Relaxed structures: Si0.71875Ge0.28125/Si0.96875Ge0.03125 on Si0.8125Ge0.1875(110)

Each layer is strained to the substrate's lattice, and an alloy is one quasirandom cell.

Bulk Si0.71875Ge0.28125, strained in its (110) plane (9 Ge and 23 Si atoms), relaxed in r2SCAN+rVV10:
32
Lattice="7.74 0 0 0 10.946 0 0 0 7.7664" pbc="T T T"
Si 3.89 0.031 0.984
Si 7.719 0.033 0.977
Si 1.963 4.073 0.975
Si 5.777 4.094 0.998
Ge 0.004 5.45 1.009
Si 3.866 5.449 0.959
Ge 1.938 9.608 1
Si 5.801 9.613 0.996
Si 3.873 1.372 2.914
Si 7.737 1.404 2.892
Si 1.95 2.728 2.909
Si 5.79 2.733 2.912
Ge 3.87 6.834 2.913
Si 0 6.882 2.917
Si 1.923 8.215 2.933
Si 5.817 8.237 2.91
Ge 0.003 0.012 4.847
Si 3.868 0.011 4.839
Si 5.78 4.088 4.827
Ge 0 5.443 4.817
Si 1.963 9.587 4.825
Si 5.778 9.592 4.83
Si 1.959 4.067 4.85
Si 3.87 5.442 4.867
Si 3.851 1.341 6.793
Si 0.02 1.372 6.816
Si 1.942 2.725 6.8
Ge 5.799 2.733 6.796
Si 3.875 6.788 6.796
Ge 7.736 6.835 6.792
Ge 1.973 8.215 6.773
Ge 5.767 8.237 6.799

Bulk Si0.96875Ge0.03125, strained in its (110) plane (Si0.96875Ge0.03125), relaxed in r2SCAN+rVV10:
{"group": "Pmm2", "cell": {"a": 7.667, "b": 7.74, "c": 10.946}, "sites": [["Ge", "1c", 0.5, 0, 0.6254], ["Si", "1a", 0, 0, 0.1252], ["Si", "1a", 0, 0, 0.6251], ["Si", "1b", 0, 0.5, 0.1253], ["Si", "1b", 0, 0.5, 0.6253], ["Si", "1c", 0.5, 0, 0.1253], ["Si", "1d", 0.5, 0.5, 0.1253], ["Si", "1d", 0.5, 0.5, 0.6254], ["Si", "2e", 0.247, 0, 0.498], ["Si", "2e", 0.2501, 0, 0.9997], ["Si", "2f", 0.2495, 0.5, 0.0002], ["Si", "2f", 0.2499, 0.5, 0.4998], ["Si", "2g", 0, 0.2501, 0.7496], ["Si", "2g", 0, 0.2505, 0.2493], ["Si", "2h", 0.5, 0.25, 0.2497], ["Si", "2h", 0.5, 0.2531, 0.7515], ["Si", "4i", 0.2495, 0.2505, 0.8757], ["Si", "4i", 0.2496, 0.2504, 0.3749]]}

A superlattice of the two layers (20 Ge and 108 Si atoms), relaxed in r2SCAN:
128
Lattice="7.74 0 0 0 10.946 0 0 0 30.8671" pbc="T T T"
Si 3.895 0.018 0.97
Si 7.714 0.04 0.976
Si 1.953 4.083 0.98
Si 5.787 4.083 0.97
Si 3.87 5.434 0.977
Ge 0 5.48 0.962
Ge 1.927 9.599 0.967
Si 5.813 9.596 0.977
Si 3.873 1.364 2.901
Si 7.737 1.402 2.892
Si 1.948 2.726 2.905
Si 5.792 2.732 2.898
Ge 3.872 6.828 2.919
Si 7.738 6.881 2.901
Si 1.923 8.216 2.917
Si 5.817 8.235 2.905
Ge 0.004 0.009 4.843
Si 3.867 0.012 4.832
Si 1.962 4.06 4.849
Si 5.778 4.082 4.817
Ge 0.001 5.436 4.801
Si 1.964 9.584 4.814
Si 5.776 9.592 4.822
Si 3.869 5.438 4.871
Si 3.85 1.338 6.789
Si 0.021 1.368 6.813
Si 1.942 2.721 6.798
Ge 5.799 2.729 6.789
Si 3.876 6.783 6.797
Ge 7.736 6.829 6.783
Ge 1.975 8.213 6.767
Ge 5.767 8.235 6.792
Si 3.891 0.028 8.747
Si 7.718 0.031 8.741
Si 1.964 4.069 8.738
Si 3.866 5.445 8.725
Si 5.776 4.09 8.76
Ge 0.004 5.446 8.774
Ge 1.938 9.604 8.767
Si 5.801 9.61 8.757
Si 3.873 1.367 10.677
Si 7.736 1.402 10.653
Si 1.95 2.723 10.668
Si 5.789 2.732 10.676
Ge 3.871 6.829 10.679
Si 7.739 6.878 10.688
Si 1.923 8.211 10.703
Si 5.817 8.235 10.672
Ge 0.003 0.011 12.608
Si 3.867 0.007 12.603
Si 1.959 4.062 12.608
Si 5.781 4.082 12.595
Ge 0.001 5.442 12.595
Si 3.868 5.438 12.633
Si 1.96 9.582 12.598
Si 5.78 9.588 12.591
Si 3.845 1.337 14.557
Si 0.026 1.363 14.582
Si 1.941 2.728 14.557
Ge 5.8 2.726 14.566
Ge 0 6.818 14.593
Si 3.87 6.787 14.558
Ge 1.972 8.226 14.566
Ge 5.768 8.227 14.557
Si 3.865 0.011 16.506
Si 1.942 4.092 16.49
Si 5.798 4.113 16.522
Si 0.004 5.44 16.536
Si 3.866 5.464 16.497
Si 1.943 9.596 16.527
Si 5.797 9.604 16.514
Si 0.005 10.942 16.497
Si 0 1.374 18.408
Si 3.87 1.379 18.421
Si 1.934 2.729 18.412
Si 5.806 2.729 18.422
Si 0.002 6.845 18.423
Si 3.868 6.849 18.402
Si 1.934 8.206 18.423
Si 5.806 8.208 18.412
Si 0 0.006 20.324
Si 1.93 4.108 20.323
Si 5.81 4.107 20.33
Si -0.001 5.475 20.337
Si 3.871 5.453 20.296
Si 1.93 9.59 20.33
Si 5.81 9.587 20.327
Si 3.87 10.942 20.331
Si 0 1.376 22.245
Si 3.87 1.374 22.245
Si 1.936 2.737 22.244
Si 5.804 2.736 22.248
Si 0 6.849 22.25
Ge 3.87 6.848 22.24
Si 1.91 8.23 22.247
Si 5.829 8.23 22.248
Si 0 0.006 24.165
Si 3.87 0.001 24.163
Si 1.932 4.105 24.166
Si 5.808 4.105 24.166
Si 0 5.472 24.161
Si 3.87 5.453 24.182
Si 1.932 9.591 24.163
Si 5.808 9.59 24.168
Si 0 1.375 26.08
Si 3.869 1.376 26.079
Si 1.931 2.733 26.082
Si 5.808 2.73 26.078
Si 0 6.848 26.071
Si 3.869 6.847 26.075
Si 1.934 8.209 26.072
Si 5.805 8.208 26.08
Si 0 0.004 27.993
Si 3.87 0.001 27.994
Si 1.933 4.107 27.998
Si 5.807 4.108 27.987
Si 3.871 5.454 27.969
Si 7.738 5.472 27.981
Si 1.934 9.591 27.981
Si 5.806 9.591 27.992
Si 3.875 1.375 29.911
Si 7.735 1.381 29.909
Si 1.937 2.73 29.918
Si 5.803 2.739 29.905
Ge 3.874 6.845 29.914
Si 7.736 6.863 29.876
Si 1.912 8.218 29.884
Si 5.828 8.239 29.916
